Relaxed crystal structures

BeP2 (I41/amd), relaxed in r2SCAN:
{"group": "I4_1/amd", "origin": 1, "cell": {"a": 3.55, "c": 14.919}, "sites": [["Be", "4a", 0, 0, 0], ["P", "8e", 0, 0, 0.3282]]}

BeP2 (Pna21), relaxed in r2SCAN:
{"group": "Pna2_1", "cell": {"a": 8.565, "b": 4.809, "c": 4.783}, "sites": [["Be", "4a", 0.1442, 0.0927, 0.255], ["P", "4a", 0.1447, 0.4198, 0.581], ["P", "4a", 0.9987, 0.2412, 0.9191]]}

BeP2 (P41212), relaxed in r2SCAN:
{"group": "P4_12_12", "cell": {"a": 4.797, "c": 17.119}, "sites": [["Be", "8b", 0.1569, 0.6469, 0.0529], ["P", "8b", 0.8303, 0.3201, 0.0526], ["P", "8b", 0.0085, 0.983, 0.1257]]}

BeP2 (I41/a), relaxed in r2SCAN:
{"group": "I4_1/a", "origin": 1, "cell": {"a": 7.936, "c": 15.036}, "sites": [["Be", "4a", 0, 0, 0], ["Be", "16f", 0.703, 0.3906, 0.0849], ["P", "8e", 0, 0, 0.3366], ["P", "16f", 0.4062, 0.8, -0.0024], ["P", "16f", 0.099, 0.1959, 0.0819]]}

BeP2 (C2221), relaxed in r2SCAN:
{"group": "C222_1", "cell": {"a": 5.205, "b": 8.442, "c": 4.691}, "sites": [["Be", "4b", 0, 0.2241, 0.25], ["P", "8c", 0.3483, 0.1202, 0.0836]]}

BeP2 (P21/c), relaxed in r2SCAN:
{"group": "P2_1/c", "cell": {"a": 8.202, "b": 6.884, "c": 7.078, "beta": 102.45}, "sites": [["Be", "4e", 0.0906, 0.7495, 0.3974], ["Be", "4e", 0.3876, 0.0944, 0.2224], ["P", "4e", 0.3889, 0.4192, 0.2213], ["P", "4e", 0.24, 0.4896, 0.4386], ["P", "4e", 0.057, 0.2536, 0.3894], ["P", "4e", 0.2367, 0.0129, 0.4303]]}
